Relaxed point defects in Mg2CdSeS2 (Cmc21)

Each is one defect in a periodic cell, named by the atoms that it adds and removes. Nearby atoms may have rearranged, and its site needn't be the most stable one. Unless it was free, the lattice is the bulk crystal's, which may come from another functional.

K in place of one Cd atom (Cd7KMg16S16Se8, charge +1), relaxed in r2SCAN+rVV10:
48
Lattice="0 -7.112 6.6439 0 -7.112 -6.6439 12.3793 0 0" pbc="T T T"
S 3.16 -6.271 -4.418
S 9.535 -6.198 -4.335
Se 5.449 -6.121 -4.291
S 4.08 -9.707 -4.217
S 8.329 -9.621 -4.172
Se 0.028 -9.166 -4.067
K 0.143 -5.552 -3.916
Cd 6.19 -8.622 -3.371
Mg 2.332 -8.438 -3.224
Mg 10.104 -8.263 -3.241
Mg 3.952 -4.353 -3.075
Mg 8.882 -4.362 -3.082
S 4.085 -11.699 -0.976
S 8.301 -11.75 -0.889
Se 12.345 -4.811 -0.862
S 2.135 -1.181 -0.893
S 10.223 -1.151 -0.899
Se 6.202 -8.361 -0.769
S 2.134 -8.203 -0.836
S 10.245 -8.22 -0.817
S 8.349 -4.668 -0.786
Se 6.181 -1.306 -0.758
S 3.995 -4.705 -0.749
Se 0.019 -11.978 -0.602
Mg 2.302 -13.107 -0.255
Cd 6.182 -12.949 -0.323
Cd 6.194 -5.824 -0.117
Cd 12.348 -2.333 -0.109
Mg 10.109 -13.119 -0.031
Mg 4.033 -9.462 0.001
Mg 8.361 -9.492 0.02
Cd 12.375 -9.353 0.036
Mg 4.015 -2.398 0.021
Mg 2.011 -5.926 0.077
Mg 10.295 -5.932 0.077
Mg 8.361 -2.373 0.052
S 3.988 -9.398 2.439
S 8.365 -9.436 2.458
S 2.046 -5.942 2.519
Se 6.22 -5.9 2.529
S 10.31 -5.874 2.519
Se 12.327 -9.521 2.632
Cd 6.195 -8.404 3.248
Mg 1.99 -8.238 3.306
Mg 10.317 -8.166 3.302
Mg 4.054 -4.836 3.253
Mg 8.336 -4.753 3.326
Cd 0.004 -4.642 3.346

K in place of one Cd atom (Cd7KMg16S16Se8, charge +3), relaxed in r2SCAN+rVV10:
48
Lattice="0 -7.112 6.6439 0 -7.112 -6.6439 12.3793 0 0" pbc="T T T"
S 9.136 -6.276 -4.411
S 2.861 -6.206 -4.286
Se 6.836 -6.167 -4.343
S 4.035 -9.695 -4.201
K 12.199 -5.98 -3.886
Se 12.33 -9.269 -3.823
Cd 6.179 -8.711 -3.383
Mg 9.89 -8.451 -3.26
Mg 2.387 -8.287 -3.224
Mg 8.262 -4.359 -3.147
Mg 3.565 -4.339 -3.13
S 8.295 -11.594 -1.051
Se 0.036 -4.279 -1.057
S 4.069 -11.645 -0.949
S 10.211 -8.057 -0.89
Se 6.169 -8.285 -0.804
S 2.111 -8.093 -0.802
S 8.341 -4.596 -0.813
S 4.059 -4.546 -0.821
Se 6.193 -1.209 -0.84
S 2.176 -0.98 -0.778
S 10.246 -1.036 -0.787
Cd 12.344 -9.343 -0.708
Se 12.341 -11.917 -0.467
Cd 6.195 -12.859 -0.392
Mg 9.98 -12.969 -0.154
Cd 6.179 -5.766 -0.131
Mg 4.03 -9.412 0.001
Mg 8.32 -9.387 -0.017
Mg 2.183 -5.795 0.002
Mg 10.253 -5.789 -0.013
Mg 8.314 -2.302 -0.009
Mg 2.346 -12.951 0.055
Mg 4.066 -2.267 0.056
Cd 0.046 -1.892 0.187
S 3.973 -9.391 2.431
S 8.441 -9.393 2.412
S 10.419 -6.089 2.421
S 1.973 -5.991 2.441
S 8.271 -2.685 2.362
Se 6.154 -5.896 2.494
Cd 6.194 -8.389 3.175
Mg 8.376 -4.927 3.198
Mg 3.989 -4.831 3.279
Mg 10.38 -8.348 3.45
Se 0.092 -10.159 3.459
Mg 2.103 -8.223 3.462
Cd 12.354 -4.809 3.452

K in place of one Cd atom (Cd7KMg16S16Se8, charge +2, atomic moments summing to 0.6 μB), relaxed in r2SCAN+rVV10:
48
Lattice="0 -7.112 6.6439 0 -7.112 -6.6439 12.3793 0 0" pbc="T T T"
S 3.179 -6.276 -4.394
S 9.534 -6.213 -4.301
Se 5.473 -6.149 -4.313
S 8.346 -9.644 -4.173
Se 0.03 -9.17 -3.989
K 0.142 -5.656 -3.932
Cd 6.192 -8.663 -3.393
Mg 2.363 -8.444 -3.194
Mg 10.081 -8.282 -3.203
Mg 4.033 -4.351 -3.096
Mg 8.723 -4.396 -3.12
S 4.079 -11.685 -1.001
S 8.306 -11.735 -0.908
Se 12.355 -4.63 -0.898
S 2.15 -1.156 -0.884
S 10.21 -1.127 -0.881
Se 6.205 -8.354 -0.797
S 2.106 -8.207 -0.798
S 10.288 -8.221 -0.767
S 4.022 -4.69 -0.771
S 8.326 -4.655 -0.799
Se 6.184 -1.297 -0.768
Se 0.021 -12.042 -0.579
Cd 6.18 -12.938 -0.357
Mg 2.351 -13.099 -0.205
Cd 6.194 -5.838 -0.103
Mg 10.061 -13.111 0.001
Cd 0.006 -9.467 -0.029
Mg 4.053 -9.459 -0.005
Mg 8.348 -9.483 0.012
Mg 2.062 -5.9 0.011
Mg 10.26 -5.901 0.015
Mg 4.03 -2.389 0.02
Cd 12.353 -2.151 0.001
Mg 8.349 -2.366 0.057
S 3.988 -9.397 2.427
S 8.347 -9.436 2.446
S 4.067 -2.612 2.419
S 2.004 -5.953 2.453
Se 6.22 -5.892 2.531
S 10.349 -5.896 2.461
Se 12.323 -9.567 2.719
Cd 6.184 -8.388 3.243
Mg 4.03 -4.856 3.228
Mg 2.036 -8.226 3.327
Mg 10.253 -8.166 3.333
Mg 8.359 -4.777 3.308
Cd 0.005 -4.658 3.369

K in place of one Cd atom (Cd15KMg32S32Se16, charge -1), relaxed in r2SCAN+rVV10:
96
Lattice="0 -14.2241 0 -12.3793 -7.112 0 0 -7.112 -13.2878" pbc="T T T"
Mg -8.339 -23.754 -13.269
Mg -10.227 -20.198 -13.284
Mg -8.349 -16.644 -13.259
Mg -4.039 -16.642 -13.268
Mg -2.15 -13.086 -13.283
Mg -4.029 -9.532 -13.258
S -2.551 -20.393 -10.979
S -9.813 -13.289 -10.986
S -8.35 -23.763 -10.827
S -10.206 -20.125 -10.844
S -8.296 -16.698 -10.823
S -4.025 -16.65 -10.827
Se 0 -16.15 -10.774
S -2.169 -13.011 -10.844
S -4.077 -9.582 -10.823
Se -6.271 -20.063 -10.718
Se -12.377 -16.461 -10.727
Se -6.099 -12.95 -10.718
K -12.37 -26.247 -10.361
Cd -6.192 -22.619 -10.083
Cd -12.377 -19.05 -10.088
Cd -6.184 -15.507 -10.083
Mg -10.197 -22.4 -9.96
Mg -4.112 -18.939 -9.962
Mg -10.161 -15.396 -9.963
Mg -2.18 -15.286 -9.959
Mg -8.26 -11.829 -9.964
Mg -2.213 -8.281 -9.961
Mg -8.356 -18.916 -9.902
Mg -4.016 -11.8 -9.9
S -10.214 -22.46 -7.506
S -8.348 -18.928 -7.463
S -4.042 -18.927 -7.511
S -10.221 -15.371 -7.505
S -2.163 -15.347 -7.505
S -8.334 -11.816 -7.512
S -4.028 -11.815 -7.463
S -2.155 -8.259 -7.504
Se -12.377 -19.059 -7.419
Se -6.184 -15.514 -7.419
Se -6.192 -8.402 -7.419
Se -12.378 -11.963 -7.271
Cd 0.001 -16.52 -6.782
Cd -6.178 -20.071 -6.746
Cd -12.377 -16.498 -6.74
Cd -6.197 -12.958 -6.746
Mg -10.242 -20.202 -6.607
Mg -4.031 -16.65 -6.643
Mg -8.338 -16.636 -6.633
Mg -10.231 -13.083 -6.607
Mg -2.134 -13.089 -6.606
Mg -8.346 -9.539 -6.645
Mg -4.038 -9.524 -6.631
Mg -2.145 -5.971 -6.607
S -10.24 -20.189 -4.16
S -8.332 -16.634 -4.193
S -4.044 -16.646 -4.196
S -10.195 -13.096 -4.155
S -2.138 -13.075 -4.159
S -8.334 -9.535 -4.198
S -4.047 -9.522 -4.191
S -2.184 -5.984 -4.156
Se -6.191 -12.952 -4.088
Se 0 -9.395 -4.072
Se -6.187 -5.84 -4.089
Se -0.001 -2.258 -4.103
Cd 0 -4.833 -3.491
Cd -6.182 -15.506 -3.401
Cd -6.197 -8.394 -3.401
Mg -8.331 -18.912 -3.34
Mg -10.218 -15.37 -3.304
Mg -2.153 -15.375 -3.33
Cd 0.001 -11.938 -3.34
Mg -8.331 -11.802 -3.292
Mg -4.047 -11.8 -3.337
Mg -10.226 -8.264 -3.332
Mg -2.161 -8.257 -3.303
Mg -4.047 -4.689 -3.291
S -8.31 -18.894 -0.911
S -10.206 -15.366 -0.874
S -2.149 -15.408 -0.903
S -8.336 -11.804 -0.861
S -4.065 -11.783 -0.908
S -10.228 -8.299 -0.905
S -2.172 -8.254 -0.873
S -4.041 -4.691 -0.86
Se -6.179 -15.499 -0.751
Se -6.199 -8.387 -0.751
Se 0.001 -4.855 -0.805
Se -12.377 -19.076 -0.671
Cd -6.182 -12.934 -0.08
Cd 0.001 -9.351 -0.064
Cd -6.195 -5.821 -0.079
Cd 0.001 -2.303 -0.1
Mg -2.228 -13.131 -0.038
Mg -10.148 -6.021 -0.043
